Relaxed structures from a DFT study of SiMe3(NMe2) adsorbed on bare RuO2(110)

They can include metastable forms and reference structures, such as a clean host or a free molecule. Learned potentials proposed many of the starting structures, and made any amorphous part.

A slab (C5H15NO72Ru36Si, net moment 10.3 μB), relaxed in r2SCAN+rVV10 with the first 36 atoms held:
130
Lattice="11.253 0 0 -4.1649 10.4539 0 0 0 30" pbc="T T F"
O 0 0 5
O 8.683 1.742 5
O 6.114 3.484 5
O 3.544 5.227 5
O 0.975 6.969 5
O -1.594 8.711 5
O 2.367 0.725 6.229
Ru 4.341 0.871 6.229
Ru 9.967 0.871 6.229
O 6.316 1.017 6.229
O -0.202 2.467 6.229
Ru 1.772 2.613 6.229
Ru 7.398 2.613 6.229
O 3.747 2.759 6.229
O 8.481 4.21 6.229
Ru -0.797 4.356 6.229
Ru 4.829 4.356 6.229
O 1.177 4.501 6.229
O 5.911 5.952 6.229
Ru 2.26 6.098 6.229
Ru 7.886 6.098 6.229
O -1.392 6.244 6.229
O 3.342 7.694 6.229
Ru -0.31 7.84 6.229
Ru 5.316 7.84 6.229
O 7.29 7.986 6.229
O 0.773 9.436 6.229
Ru -2.879 9.582 6.229
Ru 2.747 9.582 6.229
O 4.721 9.728 6.229
O 0 0 7.457
O 8.683 1.742 7.457
O 6.114 3.484 7.457
O 3.544 5.227 7.457
O 0.975 6.969 7.457
O -1.594 8.711 7.457
O 4.341 0.867 8.098
O 1.764 2.615 8.101
O -0.815 4.362 8.114
O 7.886 6.093 8.121
O 5.329 7.827 8.108
O 2.749 9.577 8.098
Ru 3.054 1.741 9.316
Ru 0.472 3.491 9.33
Ru 4.038 8.705 9.318
Ru 1.463 10.449 9.321
O 1.972 0.144 9.376
O 6.709 1.592 9.373
Ru 8.683 1.738 9.41
O -0.597 1.887 9.377
O 4.136 3.337 9.371
Ru 6.112 3.48 9.41
O 8.086 3.629 9.395
O 1.567 5.079 9.367
Ru 3.541 5.225 9.408
Ru 9.159 5.233 9.372
O 5.519 5.368 9.391
O -1.002 6.822 9.385
Ru 0.975 6.965 9.411
Ru 6.616 6.955 9.362
O 2.949 7.113 9.374
O 7.685 8.561 9.382
Ru -1.596 8.709 9.409
O 0.38 8.854 9.38
O 5.113 10.304 9.366
Ru 7.086 10.451 9.407
O 1.77 2.618 10.546
O 4.343 0.87 10.555
O -0.799 4.364 10.595
O 5.32 7.839 10.564
O 2.753 9.579 10.555
O 7.885 6.105 10.661
O 8.689 1.725 11.333
O 6.1 3.466 11.329
O 3.528 5.225 11.332
O 0.975 6.943 11.334
O -1.598 8.708 11.327
O 7.07 10.436 11.331
Ru 4.343 0.861 12.405
Ru 1.768 2.608 12.393
Ru 5.312 7.831 12.413
Ru 2.753 9.571 12.405
Ru -0.809 4.353 12.467
O 2.376 0.746 12.567
O 6.307 0.983 12.599
O -0.184 2.469 12.566
Ru 7.402 2.598 12.618
O 3.725 2.73 12.596
O 8.47 4.216 12.606
Ru 4.808 4.348 12.622
O 1.166 4.47 12.606
O 5.899 5.958 12.595
Ru 7.867 6.088 12.61
O -1.419 6.239 12.639
O 3.352 7.701 12.617
Ru -0.301 7.834 12.622
O 0.797 9.444 12.574
Ru -2.881 9.593 12.623
O 4.711 9.701 12.634
Ru 9.975 0.863 12.662
Ru 2.253 6.083 12.671
O 7.267 7.974 12.652
O 6.086 3.449 13.723
O -1.531 8.795 13.712
O 0.013 0.023 13.779
O 8.699 1.736 13.773
O 3.526 5.209 13.781
O 0.979 6.961 13.782
H -1.252 3.571 14.385
H -0.502 5.279 14.598
N 7.72 6.097 15.031
H 5.709 6.773 14.983
H 7.607 8.213 14.977
C -0.984 4.406 15.057
H 5.886 5.018 15.151
C 6.299 5.974 15.445
H -2.045 7.587 15.372
C 8.143 7.439 15.52
H 7.199 2.901 15.554
H -0.24 3.978 15.735
Si 8.706 4.862 15.976
C 7.707 3.357 16.399
H 6.211 6.1 16.531
H 7.903 7.542 16.582
H 8.394 2.616 16.82
H 6.964 3.593 17.164
H -1.297 6.434 17.49
C -2.006 5.614 17.602
H -1.509 4.819 18.167
H 8.41 5.963 18.21

A slab (C5H15NO72Ru36Si, net moment 10.2 μB), relaxed in r2SCAN+rVV10 with the first 36 atoms held:
130
Lattice="11.253 0 0 -4.1649 10.4539 0 0 0 30" pbc="T T F"
O 0 0 5
O 8.683 1.742 5
O 6.114 3.484 5
O 3.544 5.227 5
O 0.975 6.969 5
O -1.594 8.711 5
O 2.367 0.725 6.229
Ru 4.341 0.871 6.229
Ru 9.967 0.871 6.229
O 6.316 1.017 6.229
O -0.202 2.467 6.229
Ru 1.772 2.613 6.229
Ru 7.398 2.613 6.229
O 3.747 2.759 6.229
O 8.481 4.21 6.229
Ru -0.797 4.356 6.229
Ru 4.829 4.356 6.229
O 1.177 4.501 6.229
O 5.911 5.952 6.229
Ru 2.26 6.098 6.229
Ru 7.886 6.098 6.229
O -1.392 6.244 6.229
O 3.342 7.694 6.229
Ru -0.31 7.84 6.229
Ru 5.316 7.84 6.229
O 7.29 7.986 6.229
O 0.773 9.436 6.229
Ru -2.879 9.582 6.229
Ru 2.747 9.582 6.229
O 4.721 9.728 6.229
O 0 0 7.457
O 8.683 1.742 7.457
O 6.114 3.484 7.457
O 3.544 5.227 7.457
O 0.975 6.969 7.457
O -1.594 8.711 7.457
O 4.342 0.87 8.099
O 1.772 2.613 8.101
O -0.8 4.358 8.105
O 7.887 6.097 8.107
O 5.318 7.838 8.102
O 2.746 9.583 8.099
Ru 5.626 -0.001 9.325
Ru 3.057 1.741 9.321
Ru 0.482 3.488 9.326
Ru -2.083 5.227 9.34
Ru 6.608 6.964 9.331
Ru 4.031 8.712 9.32
Ru 0 0 9.415
O 1.974 0.145 9.377
O 6.709 1.595 9.381
Ru 8.684 1.741 9.416
O -0.595 1.888 9.377
O 4.139 3.337 9.377
Ru 6.113 3.483 9.415
O 8.088 3.63 9.383
O 1.57 5.081 9.377
Ru 3.544 5.226 9.414
O 5.52 5.371 9.379
O -0.999 6.823 9.383
Ru 0.975 6.969 9.415
O 2.95 7.115 9.377
O 7.684 8.565 9.379
Ru -1.595 8.711 9.417
O 0.379 8.857 9.381
O 5.114 10.307 9.376
O 4.341 0.869 10.565
O 1.77 2.61 10.557
O -0.798 4.351 10.569
O 7.888 6.101 10.586
O 5.316 7.841 10.553
O 2.746 9.582 10.565
O 0 0.002 11.345
O 8.688 1.733 11.344
O 6.109 3.481 11.341
O 3.542 5.225 11.341
O 0.98 6.968 11.341
O -1.598 8.716 11.343
Ru 4.341 0.867 12.415
Ru 1.78 2.606 12.407
Ru 5.307 7.844 12.401
Ru 2.743 9.583 12.415
Ru -0.787 4.353 12.456
Ru 7.878 6.096 12.466
O 2.38 0.737 12.626
O 6.302 0.999 12.618
O -0.177 2.477 12.62
Ru 7.403 2.614 12.643
O 3.738 2.737 12.623
O 8.502 4.214 12.574
O 1.184 4.474 12.59
O 5.903 5.978 12.574
O -1.403 6.226 12.578
O 3.35 7.713 12.62
Ru -0.315 7.831 12.646
O 7.261 7.975 12.591
O 0.782 9.451 12.619
O 4.706 9.711 12.618
Ru 9.974 0.868 12.666
Ru 4.827 4.361 12.656
Ru 2.262 6.091 12.659
Ru -2.888 9.577 12.662
O 8.685 1.74 13.78
O 6.124 3.502 13.771
O 3.546 5.227 13.785
O 0.971 6.955 13.772
O -1.608 8.692 13.777
O 7.085 10.447 13.789
H -0.604 4.64 14.359
H 7.594 5.264 14.398
H -2.719 6.844 14.74
H 9.838 3.211 15.143
C 7.794 6.111 15.081
C -0.706 4.017 15.327
H 6.844 6.614 15.271
H 0.304 3.611 15.454
H 0.022 6.636 15.904
H 7.721 2.932 15.974
N -1.089 4.878 16.38
Si 8.462 5.215 16.613
C -0.085 5.889 16.7
C 7.549 3.611 16.813
H 0.889 5.408 16.828
H 6.473 3.795 16.85
H -0.343 6.393 17.63
H 7.845 3.102 17.733
H -2.574 7.326 17.912
C 8.27 6.33 18.09
H 7.208 6.448 18.318
H 8.755 5.91 18.974

A slab (C5H15NO72Ru36Si, net moment 10.7 μB), relaxed in r2SCAN+rVV10 with the first 36 atoms held:
130
Lattice="11.253 0 0 -4.1649 10.4539 0 0 0 30" pbc="T T F"
O 0 0 5
O 8.683 1.742 5
O 6.114 3.484 5
O 3.544 5.227 5
O 0.975 6.969 5
O -1.594 8.711 5
O 2.367 0.725 6.229
Ru 4.341 0.871 6.229
Ru 9.967 0.871 6.229
O 6.316 1.017 6.229
O -0.202 2.467 6.229
Ru 1.772 2.613 6.229
Ru 7.398 2.613 6.229
O 3.747 2.759 6.229
O 8.481 4.21 6.229
Ru -0.797 4.356 6.229
Ru 4.829 4.356 6.229
O 1.177 4.501 6.229
O 5.911 5.952 6.229
Ru 2.26 6.098 6.229
Ru 7.886 6.098 6.229
O -1.392 6.244 6.229
O 3.342 7.694 6.229
Ru -0.31 7.84 6.229
Ru 5.316 7.84 6.229
O 7.29 7.986 6.229
O 0.773 9.436 6.229
Ru -2.879 9.582 6.229
Ru 2.747 9.582 6.229
O 4.721 9.728 6.229
O 0 0 7.457
O 8.683 1.742 7.457
O 6.114 3.484 7.457
O 3.544 5.227 7.457
O 0.975 6.969 7.457
O -1.594 8.711 7.457
O 4.339 0.864 8.104
O 1.773 2.606 8.1
O -0.802 4.359 8.102
O 7.886 6.099 8.107
O 5.321 7.838 8.102
O 2.74 9.579 8.1
Ru 3.059 1.734 9.333
Ru 0.485 3.484 9.309
Ru 9.152 5.24 9.346
Ru 6.619 6.956 9.347
Ru 4.032 8.708 9.311
Ru 1.456 10.453 9.334
O 1.972 0.144 9.393
O 6.705 1.593 9.37
Ru 8.679 1.743 9.409
O -0.598 1.887 9.377
O 4.139 3.333 9.37
Ru 6.112 3.481 9.409
O 8.084 3.634 9.379
O 1.572 5.077 9.371
Ru 3.547 5.222 9.408
O 5.524 5.369 9.378
O -1.003 6.823 9.391
Ru 0.974 6.966 9.413
O 2.949 7.111 9.378
O 7.685 8.562 9.392
Ru -1.596 8.71 9.434
O 0.379 8.855 9.393
O 5.109 10.308 9.372
Ru 7.085 10.451 9.413
O -0.801 4.362 10.544
O 5.322 7.839 10.545
O 4.347 0.873 10.586
O 1.771 2.615 10.552
O 7.889 6.102 10.627
O 2.748 9.581 10.559
O 8.663 1.742 11.334
O 6.104 3.468 11.334
O 3.553 5.208 11.332
O 11.218 0.004 11.351
O 0.991 6.943 11.35
O -1.597 8.707 11.359
Ru 1.758 2.611 12.401
Ru -0.8 4.359 12.387
Ru 5.315 7.84 12.389
Ru 2.748 9.574 12.408
O 2.348 0.733 12.539
Ru 4.329 0.861 12.456
O 6.302 0.984 12.621
O -0.207 2.493 12.609
Ru 7.394 2.612 12.649
O 3.717 2.733 12.612
O 8.509 4.216 12.574
Ru 4.829 4.348 12.647
O 1.165 4.476 12.625
O 5.903 5.98 12.57
Ru 7.887 6.105 12.62
O -1.375 6.229 12.591
O 3.363 7.701 12.613
Ru -0.273 7.811 12.595
O 7.265 8 12.596
O 0.785 9.427 12.575
Ru -2.92 9.608 12.593
O 4.701 9.709 12.634
Ru 9.936 0.889 12.681
Ru 2.287 6.072 12.676
O 11.206 0.055 13.772
O 8.662 1.76 13.81
O 6.117 3.49 13.784
O 3.566 5.207 13.806
O 1.034 6.927 13.763
O -1.556 8.763 13.929
N 7.836 6.038 14.51
H 4.721 0.675 14.552
H 3.116 1.435 14.898
H -1.446 5.466 14.885
H 6.562 7.635 14.936
H 5.82 6.024 15.06
C 3.819 0.659 15.201
H 8.589 4.199 15.159
C 8.796 5.274 15.265
C 6.736 6.598 15.254
Si -1.132 9.41 15.405
H 1.064 8.291 15.758
H -3.451 10.127 15.903
H 4.243 0.985 16.158
H 8.766 5.535 16.325
H 6.934 6.59 16.326
H -0.251 7.284 16.329
C 0.099 8.316 16.265
C -2.66 9.608 16.447
H -3.042 8.636 16.764
H 0.248 8.686 17.284
H -2.426 10.179 17.35

A slab (C5H15NO72Ru36Si, net moment 10.7 μB), relaxed in r2SCAN+rVV10 with the first 36 atoms held:
130
Lattice="11.253 0 0 -4.1649 10.4539 0 0 0 30" pbc="T T F"
O 0 0 5
O 8.683 1.742 5
O 6.114 3.484 5
O 3.544 5.227 5
O 0.975 6.969 5
O -1.594 8.711 5
O 2.367 0.725 6.229
Ru 4.341 0.871 6.229
Ru 9.967 0.871 6.229
O 6.316 1.017 6.229
O -0.202 2.467 6.229
Ru 1.772 2.613 6.229
Ru 7.398 2.613 6.229
O 3.747 2.759 6.229
O 8.481 4.21 6.229
Ru -0.797 4.356 6.229
Ru 4.829 4.356 6.229
O 1.177 4.501 6.229
O 5.911 5.952 6.229
Ru 2.26 6.098 6.229
Ru 7.886 6.098 6.229
O -1.392 6.244 6.229
O 3.342 7.694 6.229
Ru -0.31 7.84 6.229
Ru 5.316 7.84 6.229
O 7.29 7.986 6.229
O 0.773 9.436 6.229
Ru -2.879 9.582 6.229
Ru 2.747 9.582 6.229
O 4.721 9.728 6.229
O 0 0 7.457
O 8.683 1.742 7.457
O 6.114 3.484 7.457
O 3.544 5.227 7.457
O 0.975 6.969 7.457
O -1.594 8.711 7.457
O 4.342 0.867 8.102
O 1.77 2.613 8.097
O -0.795 4.361 8.103
O 7.893 6.101 8.101
O 5.318 7.845 8.104
O 2.745 9.584 8.105
Ru 3.056 1.741 9.315
Ru 0.49 3.484 9.324
Ru -2.084 5.232 9.335
Ru 6.61 6.969 9.321
Ru 4.013 8.726 9.34
Ru 1.478 10.442 9.345
Ru -0.001 0.003 9.412
O 1.973 0.147 9.382
O 6.709 1.595 9.378
Ru 8.681 1.748 9.409
O -0.596 1.891 9.377
O 4.141 3.337 9.369
Ru 6.114 3.485 9.409
O 8.087 3.636 9.371
O 1.575 5.079 9.384
Ru 3.55 5.227 9.41
O 5.525 5.374 9.366
O -0.999 6.824 9.391
Ru 0.977 6.968 9.414
O 2.949 7.117 9.382
O 7.686 8.568 9.387
Ru -1.592 8.713 9.43
O 0.386 8.855 9.391
O 5.108 10.314 9.386
O 4.343 0.867 10.544
O 5.312 7.843 10.529
O 1.773 2.61 10.571
O -0.796 4.356 10.56
O 7.887 6.093 10.587
O 2.742 9.582 10.623
O 8.671 1.768 11.332
O 6.115 3.497 11.339
O 3.57 5.211 11.335
O 0.997 6.957 11.348
O -0.008 0.028 11.351
O -1.592 8.718 11.356
Ru 4.335 0.876 12.388
Ru 1.773 2.611 12.423
Ru -0.786 4.356 12.41
Ru 5.313 7.853 12.369
Ru 7.892 6.112 12.458
O 7.273 8.003 12.531
O 2.372 0.727 12.632
O 6.273 1.022 12.58
O -0.196 2.496 12.642
O 3.739 2.739 12.632
O 8.513 4.232 12.62
O 1.175 4.478 12.63
O 5.922 5.992 12.603
O -1.374 6.231 12.582
O 3.379 7.697 12.587
Ru -0.275 7.821 12.593
O 0.746 9.458 12.582
Ru -2.917 9.603 12.601
Ru 2.737 9.584 12.616
O 4.717 9.71 12.564
Ru 9.938 0.887 12.66
Ru 7.391 2.624 12.653
Ru 4.844 4.363 12.674
Ru 2.299 6.082 12.66
O 1.047 6.954 13.745
O 11.188 0.022 13.762
O 8.644 1.735 13.797
O 6.127 3.505 13.805
O 3.575 5.218 13.81
O -1.632 8.651 13.934
N 2.766 9.622 14.506
H 8.195 5.84 14.573
H 6.903 7.065 14.889
H 3.905 7.931 14.94
H 0.794 10.178 14.896
H 6.163 1.011 15.122
H 4.773 9.481 15.065
C 7.872 6.688 15.216
C 3.814 8.979 15.258
C 1.809 10.392 15.259
Si -2.073 8.033 15.416
H -0.239 6.384 15.746
H -3.621 9.893 15.921
H 7.703 6.18 16.172
C -0.6 7.276 16.26
H 0.24 7.972 16.308
H 3.612 9.004 16.329
H 1.856 10.157 16.324
C -2.785 9.414 16.435
H -2.029 10.18 16.625
H -0.874 7.003 17.283
H -3.133 9.042 17.403

A slab (C5H15NO72Ru36Si, net moment 5.4 μB), relaxed in rev-vdW-DF2 with the first 36 atoms held:
130
Lattice="11.316 0 0 -4.1882 10.5124 0 0 0 30.168" pbc="T T F"
O 0 0 5.028
O 8.732 1.752 5.028
O 6.148 3.503 5.028
O 3.564 5.256 5.028
O 0.981 7.008 5.028
O -1.603 8.76 5.028
O 2.38 0.729 6.264
Ru 4.365 0.876 6.264
Ru 10.023 0.876 6.264
O 6.351 1.023 6.264
O -0.203 2.481 6.264
Ru 1.782 2.628 6.264
Ru 7.439 2.628 6.264
O 3.768 2.775 6.264
O 8.528 4.234 6.264
Ru -0.802 4.38 6.264
Ru 4.856 4.38 6.264
O 1.184 4.526 6.264
O 5.944 5.985 6.264
Ru 2.273 6.132 6.264
Ru 7.93 6.132 6.264
O -1.4 6.279 6.264
O 3.361 7.737 6.264
Ru -0.312 7.884 6.264
Ru 5.346 7.884 6.264
O 7.331 8.031 6.264
O 0.777 9.489 6.264
Ru -2.895 9.636 6.264
Ru 2.762 9.636 6.264
O 4.747 9.783 6.264
O 0 0 7.499
O 8.732 1.752 7.499
O 6.148 3.503 7.499
O 3.564 5.256 7.499
O 0.981 7.008 7.499
O -1.603 8.76 7.499
O 4.365 0.872 8.155
O 1.774 2.629 8.158
O -0.82 4.387 8.171
O 7.929 6.127 8.178
O 5.358 7.871 8.166
O 2.763 9.63 8.155
O 1.979 0.136 9.427
O 6.751 1.609 9.422
Ru 3.072 1.75 9.366
O -0.606 1.891 9.427
O 4.165 3.362 9.42
Ru 0.476 3.51 9.377
Ru 6.145 3.499 9.448
O 8.125 3.642 9.442
O 1.579 5.114 9.418
Ru 3.56 5.254 9.45
Ru 9.209 5.262 9.414
O 5.544 5.39 9.44
O -1.004 6.866 9.43
Ru 0.979 7.005 9.449
Ru 6.651 6.994 9.409
O 2.96 7.145 9.426
O 7.732 8.615 9.428
Ru -1.606 8.756 9.449
Ru 4.059 8.754 9.369
O 0.375 8.895 9.43
O 5.146 10.369 9.418
Ru 1.471 10.507 9.369
Ru 7.126 10.509 9.447
Ru 8.731 1.748 9.451
O 4.366 0.872 10.591
O 1.779 2.631 10.583
O -0.805 4.386 10.628
O 5.349 7.881 10.603
O 2.766 9.632 10.592
O 7.928 6.137 10.691
O 8.731 1.736 11.381
O 6.134 3.484 11.376
O 3.548 5.247 11.38
O 0.97 6.984 11.38
O -1.615 8.745 11.375
O 7.115 10.492 11.376
Ru 4.361 0.858 12.469
Ru 1.769 2.616 12.455
Ru -0.82 4.367 12.525
Ru 5.334 7.865 12.479
Ru 2.76 9.617 12.467
O 2.389 0.75 12.586
O 6.33 0.98 12.616
O -0.192 2.477 12.588
O 3.738 2.73 12.611
O 8.515 4.241 12.642
O 1.162 4.487 12.627
O 5.937 5.988 12.627
O 3.364 7.739 12.622
O 0.796 9.496 12.593
O 4.729 9.745 12.642
Ru 10.024 0.856 12.691
Ru 7.436 2.608 12.661
Ru 4.833 4.364 12.66
Ru 2.254 6.112 12.699
Ru 7.906 6.115 12.672
O -1.436 6.257 12.675
Ru -0.309 7.863 12.665
O 7.297 8.003 12.678
Ru -2.909 9.638 12.663
O -1.544 8.842 13.723
O 0.015 0.017 13.811
O 8.737 1.746 13.789
O 6.118 3.463 13.756
O 3.546 5.23 13.791
O 0.976 7.001 13.818
H -1.258 3.629 14.42
H -0.494 5.343 14.686
H 5.739 6.812 15.022
H 7.632 8.265 15.028
C -0.984 4.454 15.123
N 7.762 6.141 15.09
H 5.925 5.046 15.205
H -2.06 7.646 15.406
C 6.336 6.014 15.498
H 7.239 2.934 15.602
C 8.185 7.49 15.57
H -0.244 3.995 15.797
Si 8.756 4.897 16.045
C 7.753 3.381 16.46
H 6.237 6.15 16.591
H 7.957 7.6 16.642
H 8.445 2.627 16.871
H 7.006 3.61 17.235
H -1.31 6.48 17.569
C -2.026 5.655 17.682
H -1.531 4.857 18.258
H 8.441 6.01 18.286

A slab (C5H15NO72Ru36Si, net moment 7.9 μB), relaxed in vdW-DF2 with the first 36 atoms held:
130
Lattice="11.6063 0 0 -4.2956 10.7821 0 0 0 30.942" pbc="T T F"
O 0 0 5.157
O 8.956 1.797 5.157
O 6.306 3.593 5.157
O 3.655 5.391 5.157
O 1.006 7.188 5.157
O -1.644 8.985 5.157
O 2.441 0.748 6.425
Ru 4.477 0.898 6.425
Ru 10.28 0.898 6.425
O 6.514 1.049 6.425
O -0.208 2.545 6.425
Ru 1.828 2.695 6.425
Ru 7.63 2.695 6.425
O 3.865 2.846 6.425
O 8.747 4.342 6.425
Ru -0.822 4.493 6.425
Ru 4.981 4.493 6.425
O 1.214 4.642 6.425
O 6.097 6.139 6.425
Ru 2.331 6.29 6.425
Ru 8.134 6.29 6.425
O -1.436 6.44 6.425
O 3.447 7.936 6.425
Ru -0.32 8.086 6.425
Ru 5.483 8.086 6.425
O 7.519 8.237 6.425
O 0.797 9.732 6.425
Ru -2.969 9.883 6.425
Ru 2.833 9.883 6.425
O 4.869 10.034 6.425
O 0 0 7.691
O 8.956 1.797 7.691
O 6.306 3.593 7.691
O 3.655 5.391 7.691
O 1.006 7.188 7.691
O -1.644 8.985 7.691
O 4.478 0.896 8.365
O 1.823 2.697 8.367
O -0.836 4.499 8.379
O 8.134 6.287 8.389
O 5.494 8.077 8.375
O 2.834 9.881 8.365
Ru 3.152 1.797 9.612
Ru 0.493 3.6 9.62
Ru 4.163 8.982 9.613
Ru 1.509 10.78 9.615
Ru 11.605 -0.001 9.693
O 2.032 0.145 9.669
O 6.924 1.65 9.668
Ru 8.957 1.796 9.695
O -0.618 1.944 9.668
O 4.271 3.448 9.665
Ru 6.305 3.593 9.694
O 8.337 3.741 9.683
O 1.619 5.244 9.664
Ru 3.653 5.391 9.694
Ru 9.447 5.399 9.658
O 5.691 5.535 9.68
O -1.031 7.042 9.677
Ru 1.006 7.186 9.695
Ru 6.823 7.177 9.652
O 3.04 7.334 9.668
O 7.929 8.836 9.674
Ru -1.646 8.984 9.693
O 0.389 9.129 9.672
O 5.277 10.634 9.663
O 4.479 0.898 10.875
O 1.826 2.699 10.872
O -0.825 4.498 10.905
O 5.488 8.086 10.885
O 2.838 9.882 10.878
O 8.133 6.296 10.969
O 8.96 1.789 11.671
O 6.298 3.586 11.666
O 3.646 5.391 11.67
O 1.003 7.174 11.674
O -1.65 8.981 11.665
O 7.301 10.773 11.67
Ru 4.478 0.893 12.794
Ru 1.821 2.695 12.787
Ru -0.832 4.493 12.831
Ru 5.48 8.081 12.799
Ru 2.836 9.877 12.796
O 2.455 0.778 12.937
O -0.189 2.559 12.949
O 0.82 9.752 12.94
Ru 10.284 0.894 13.041
O 6.499 1.018 12.953
Ru 7.634 2.685 12.994
O 3.839 2.815 12.953
O 8.748 4.355 12.981
Ru 4.963 4.489 12.999
O 1.198 4.612 12.97
O 6.093 6.158 12.972
Ru 2.326 6.282 13.044
Ru 8.118 6.281 12.99
O -1.46 6.424 13.006
O 3.463 7.953 12.972
Ru -0.313 8.08 12.999
O 7.49 8.219 13.012
Ru -2.975 9.894 12.999
O 4.853 10.004 12.984
O 6.284 3.569 14.106
O -1.599 9.049 14.092
O 0.007 0.02 14.166
O 8.964 1.788 14.157
O 3.639 5.378 14.165
O 1.018 7.192 14.165
H -1.198 3.952 14.927
H -0.518 5.611 15.313
H 5.907 6.93 15.46
H 7.786 8.437 15.466
N 7.949 6.311 15.611
C -1.008 4.716 15.701
H 6.121 5.188 15.687
H -2.201 7.87 15.882
H 7.58 3.042 16.015
C 6.494 6.164 15.973
C 8.344 7.704 16.043
H -0.307 4.239 16.394
Si 8.962 5.081 16.577
C 7.997 3.502 16.907
H 6.351 6.313 17.051
H 8.107 7.855 17.101
H 8.684 2.781 17.365
H 7.184 3.681 17.615
H -1.519 6.676 18.192
C -2.207 5.832 18.263
H 8.517 6.158 18.82
H -1.717 5.054 18.858

A slab (C5H15NO72Ru36Si, net moment 3.3 μB), relaxed in rev-vdW-DF2 with the first 36 atoms held:
130
Lattice="11.316 0 0 -4.1882 10.5124 0 0 0 30.168" pbc="T T F"
O 0 0 5.028
O 8.732 1.752 5.028
O 6.148 3.503 5.028
O 3.564 5.256 5.028
O 0.981 7.008 5.028
O -1.603 8.76 5.028
O 2.38 0.729 6.264
Ru 4.365 0.876 6.264
Ru 10.023 0.876 6.264
O 6.351 1.023 6.264
O -0.203 2.481 6.264
Ru 1.782 2.628 6.264
Ru 7.439 2.628 6.264
O 3.768 2.775 6.264
O 8.528 4.234 6.264
Ru -0.802 4.38 6.264
Ru 4.856 4.38 6.264
O 1.184 4.526 6.264
O 5.944 5.985 6.264
Ru 2.273 6.132 6.264
Ru 7.93 6.132 6.264
O -1.4 6.279 6.264
O 3.361 7.737 6.264
Ru -0.312 7.884 6.264
Ru 5.346 7.884 6.264
O 7.331 8.031 6.264
O 0.777 9.489 6.264
Ru -2.895 9.636 6.264
Ru 2.762 9.636 6.264
O 4.747 9.783 6.264
O 0 0 7.499
O 8.732 1.752 7.499
O 6.148 3.503 7.499
O 3.564 5.256 7.499
O 0.981 7.008 7.499
O -1.603 8.76 7.499
O 4.365 0.874 8.158
O 1.782 2.631 8.154
O -0.802 4.383 8.158
O 7.937 6.134 8.157
O 5.349 7.886 8.159
O 2.763 9.641 8.162
O 1.984 0.14 9.429
O 6.751 1.612 9.432
Ru 3.074 1.753 9.364
Ru 8.731 1.756 9.446
O -0.601 1.892 9.427
O 4.171 3.364 9.425
Ru 0.493 3.504 9.371
O 8.126 3.648 9.426
O 1.585 5.118 9.433
Ru -2.097 5.26 9.377
Ru 3.568 5.258 9.446
O 5.55 5.396 9.421
O -1.001 6.871 9.437
Ru 6.647 7.007 9.366
O 2.959 7.155 9.429
O 7.736 8.622 9.433
Ru 4.04 8.774 9.384
O 0.382 8.901 9.436
O 5.145 10.375 9.434
Ru 1.484 10.505 9.389
Ru 0.002 0.001 9.46
Ru 6.148 3.505 9.466
Ru 0.981 7.011 9.46
Ru -1.6 8.762 9.461
O 4.371 0.877 10.581
O 1.781 2.62 10.603
O -0.798 4.384 10.589
O 7.93 6.126 10.619
O 5.347 7.891 10.563
O 2.754 9.632 10.661
O -0.001 0.018 11.407
O 8.726 1.77 11.371
O 6.147 3.514 11.402
O 3.582 5.254 11.373
O 0.998 7.011 11.403
O -1.599 8.767 11.403
Ru 4.366 0.887 12.447
Ru 5.35 7.897 12.425
Ru 1.785 2.624 12.484
Ru -0.793 4.386 12.46
Ru 7.933 6.145 12.518
O 2.401 0.74 12.635
O 6.325 1.022 12.607
O -0.195 2.513 12.629
O 3.751 2.76 12.624
O 8.564 4.252 12.625
O 1.18 4.5 12.62
O 5.95 6.031 12.618
O -1.394 6.267 12.601
O 3.401 7.743 12.623
O 7.317 8.034 12.569
O 0.757 9.521 12.629
O 4.743 9.764 12.595
Ru 9.986 0.904 12.689
Ru 7.461 2.625 12.687
Ru 4.838 4.409 12.706
Ru 2.321 6.107 12.696
Ru -0.284 7.871 12.662
Ru 2.755 9.636 12.659
Ru -2.917 9.651 12.667
O 6.163 3.53 13.744
O 1.02 7.003 13.738
O 11.29 0.02 13.753
O 8.711 1.728 13.878
O 3.559 5.244 13.903
O -1.628 8.713 14.032
H 8.265 5.891 14.597
N 2.796 9.688 14.576
H 4.117 8.091 14.912
H 0.857 10.418 14.916
H 6.95 7.102 14.968
H 6.368 1.057 15.286
C 7.929 6.715 15.282
C 3.871 9.084 15.33
H 4.776 9.722 15.283
C 1.878 10.505 15.334
Si -2.089 8.077 15.515
H -0.186 6.48 15.833
H -3.679 9.928 15.997
H 7.765 6.162 16.223
C -0.599 7.344 16.373
H 3.589 8.951 16.386
H 1.847 10.195 16.39
H 0.212 8.082 16.466
C -2.842 9.453 16.53
H -2.093 10.232 16.742
H -0.884 7.021 17.387
H -3.209 9.067 17.494
